Monoclinic Be4SiC3N8 from first principles

Be4SiC3N8 was derived from BeCN2 (I-42d; itself a constructed crystal) by replacing 25% of the C by Si in an ordered pattern.

We optimised the atoms and lattice with plane-wave r2SCAN in our DFT code, keeping the symmetry. We then ran the hybrid HSE06 (our DFT code) on the result.

Computing times, on virtual CPUs of a shared AMD EPYC server
Method | k-points | One run
r2SCAN (our DFT code) | 6×6×6 | 1.7 min on 1 CPU
mBJ (VASP) | 6×6×6 | not given
DD-RSH-CAM (VASP) | 3×3×3 | not given
HSE06 (our DFT code) | 3×3×3 | 35 s on 1 CPU
HSE06+BSE (VASP) | 7×7×7 | not given
One run is the wall time to compute the 16-atom cell from scratch, at fixed geometry with those k-points, plus any analysis of its bands, orbitals and charges, which differs between methods. One run of DD-RSH-CAM (VASP) leaves out the run for its permittivity. The time of a method with +BSE in its name includes its semilocal bands and screening, but not the run whose gap it borrows.

An atom moved by 0.9 Å as the cell relaxed, so its bonds may not be those that it was built with. The cell's proportions changed by 24% as it relaxed. The formation energy's elemental references include diamond-cubic C.

Property | r2SCAN | HSE06
Band gap (eV) | 3.65 | 4.58
Formation energy (eV/atom) | −0.540 | n/a
Volume per atom (Å³) | 9.91 | n/a
Mean static permittivity | 8.4 | n/a

In r2SCAN the gap is indirect; the valence edge is mainly N p; the conduction edge is mainly C p and N p. The hybrid DD-RSH-CAM in the program VASP disagrees on the band gap, giving 6.00 eV. rMS-RPBEl in the program VASP has no result, as its relaxation didn't settle in 14 steps. The machine-learned potential PET-MAD-S 1.6 has no result, as it relaxes the crystal to another structure. Excitons were added by the Bethe-Salpeter equation (HSE06+BSE, in VASP), on PBEsol bands moved rigidly to the gap of HSE06. In tests, such excitons' binding energies lay up to 35% above those of published calculations. The ions are held still. In a polar crystal their screening weakens the real binding, at times severalfold if it is well under 1 eV. The equation's k-mesh and limited bands can put its refractive index 5% off, or 10% near the absorption edge. HSE06's gap is often 1 to 3 eV too narrow in a wide-gap crystal, and about 1 eV in a thin film, which puts the excitons too low by as much, and an index up to 15% too high. In HSE06+BSE, the lowest direct exciton's binding energy is 0.62 eV and the mean refractive index at 589 nm is 2.04. The binding energy counts from the smallest direct gap, and that exciton is dark or weak. The cohesive energies that follow leave out zero-point motion and spin-orbit coupling. Auxiliary-field quantum Monte Carlo (AFQMC, in our DFT code with VASP) gives a cohesive energy of 5.52 ± 0.06 eV/atom at the r2SCAN geometry, while PBEsol gives 6.03, r2SCAN gives 5.58, Hartree-Fock gives 3.50 and the RPA on Hartree-Fock's orbitals gives 5.13.

At 0 K, r2SCAN finds no imaginary vibration at the zone centre.

The crystal is monoclinic (C2). Its primitive cell in extended XYZ format, in Å:
16
Lattice="-4.0645 3.6783 2.1726 4.529 -3.6783 2.8793 4.0645 3.6783 -2.1726" pbc="T T T"
Be -1.974 4.198 1.718
Be -0.579 1.788 0.627
Be 2.323 4.027 2.071
Be 0.695 5.467 0.636
Si 2.09 3.201 -0.455
C 3.919 1.85 0.99
C 2.323 -0.384 2.071
C 0.726 1.85 3.152
N 1.527 4.082 0.821
N 3.328 1.851 -0.158
N 2.871 -0.424 3.171
N 0.19 1.883 2.118
N 7.182 0.404 1.148
N 5.382 -1.827 2.128
N 1.774 -0.424 0.971
N 4.455 1.883 2.024